Relaxed surfaces of Ca2Hf7O16 (R-3)

Miller indices refer to the conventional cell with roughly a = 6.3 Å, c = 26.3 Å. A slab's termination, or an adsorbate's site, needn't be the most stable one. Unless it was free, the lattice is the bulk crystal's, which may come from another functional.

A (01-12) slab (12 Ca, 42 Hf and 96 O atoms), relaxed in r2SCAN+rVV10:
150
Lattice="9.4898 0 0 0 12.6214 0 0 0 30.1763" pbc="T T F"
O 0.934 8.24 7.15
O 4.278 4.85 7.445
O 3.854 10.447 7.389
O 7.8 5.69 7.684
Hf 0.143 6.432 7.704
O 1.266 4.872 7.815
Hf 2.446 9.255 8.026
O 6.264 8.897 8.163
O 6.594 2.976 8.309
Hf 6.005 4.854 8.28
Hf 5.665 10.85 8.37
O 3.348 2.081 8.739
Hf 2.91 4.077 8.745
O 7.575 11.193 8.741
O 3.354 7.757 8.825
Ca 8.752 2.957 9.336
Ca 8.524 9.321 9.314
O 0.228 1.011 9.411
O 0.149 7.078 9.538
O 5.404 12.588 9.482
Hf 5.286 1.98 9.605
Hf 5.345 8.169 9.722
O 5.911 6.202 9.817
O 1.569 9.442 9.845
O 4.753 3.981 9.936
O 1.525 3.225 10.094
O 4.862 10.129 10.07
Hf 1.875 1.175 10.396
O 2.691 5.48 10.372
O 2.694 11.861 10.494
Hf 1.978 7.473 10.608
Ca 8.09 12.467 10.601
O 6.946 2.071 10.821
O 6.978 8.431 10.866
Ca 8.069 6.334 11.165
O 4.096 1.419 11.256
O 4.002 7.578 11.31
Hf 4.609 11.823 11.342
O 8.917 4.034 11.481
Hf 4.652 5.468 11.465
O 9.013 10.209 11.461
Hf 1.49 10.652 11.727
Hf 1.429 4.278 11.828
O 0.721 12.598 11.773
O 0.877 6.294 11.884
O 6.492 11.351 12.046
O 6.441 4.984 12.174
O 1.779 8.54 12.446
O 1.764 2.188 12.493
Hf 7.371 3.117 12.579
O 3.497 4.128 12.579
Hf 7.397 9.531 12.599
O 3.539 10.398 12.566
O 8.36 7.707 13.081
O 8.369 1.456 13.15
Hf 3.819 1.967 13.258
Hf 3.842 8.314 13.333
O 4.436 12.611 13.288
O 4.483 6.321 13.366
O 5.777 2.302 13.62
O 5.791 8.657 13.628
Hf 0.672 0.773 13.657
Hf 0.677 7.133 13.772
O 1.265 11.216 13.807
O 1.207 4.879 13.88
Ca 6.7 0.004 14.192
Ca 6.683 6.316 14.316
O 7.774 4.124 14.382
O 7.78 10.43 14.406
Hf 3.29 11.437 14.548
Hf 3.297 5.136 14.603
O 2.575 7.144 14.742
O 2.576 0.814 14.758
O 3.65 3.147 14.938
O 3.625 9.48 14.981
O 9.035 6.319 15.238
O 9.06 12.608 15.195
O 0.619 2.322 15.435
O 0.619 8.652 15.418
Hf 9.387 4.33 15.573
Hf 9.395 10.651 15.628
O 4.911 5.342 15.794
O 4.905 11.657 15.77
Ca 6.002 3.15 15.86
Ca 5.984 9.462 15.985
O 1.988 4.587 16.296
Hf 2.518 2.333 16.404
O 1.93 10.872 16.37
O 6.894 0.809 16.548
Hf 2.523 8.693 16.519
O 6.907 7.164 16.556
Hf 8.843 1.152 16.843
O 8.202 3.145 16.81
Hf 8.865 7.499 16.918
O 8.249 9.477 16.889
O 4.316 8.01 17.026
O 4.325 1.759 17.096
O 9.188 5.338 17.597
Hf 5.314 6.349 17.598
O 9.146 11.689 17.611
Hf 5.288 12.556 17.578
O 1.416 0.926 17.73
O 1.431 7.278 17.684
O 6.243 4.482 18.003
O 6.192 10.736 18.13
O 2.318 3.172 18.292
Hf 1.766 5.188 18.348
O 2.474 9.489 18.403
Hf 1.705 11.436 18.449
Hf 8.033 3.998 18.712
O 3.767 5.432 18.695
O 3.672 11.879 18.716
Hf 8.076 10.265 18.835
O 8.683 1.888 18.866
O 8.588 8.047 18.921
Ca 4.616 3.132 19.011
O 5.707 1.035 19.311
O 5.739 7.395 19.355
Hf 1.217 1.993 19.569
Ca 4.595 9.62 19.576
O 0.501 10.227 19.682
O 0.504 3.986 19.804
Hf 1.32 8.291 19.78
O 1.67 6.241 20.082
O 7.823 11.959 20.106
O 7.931 5.485 20.241
O 1.626 0.024 20.331
O 6.774 3.264 20.359
Hf 7.34 1.297 20.454
O 3.046 2.388 20.638
Hf 7.399 7.486 20.571
O 7.281 9.5 20.694
Ca 3.933 6.509 20.84
O 2.967 8.455 20.766
Ca 4.161 0.145 20.862
O 9.331 1.709 21.352
Hf 0.285 5.389 21.431
O 9.337 7.385 21.437
O 5.11 10.894 21.436
Hf 7.02 11.237 21.807
Hf 6.679 4.612 21.896
O 6.09 6.491 21.867
O 6.421 0.569 22.013
Hf 0.749 0.211 22.15
O 1.929 4.594 22.362
Hf 3.052 3.034 22.473
O 4.885 3.776 22.493
O 8.407 4.617 22.731
O 8.831 11.641 22.787
O 2.261 1.226 23.026
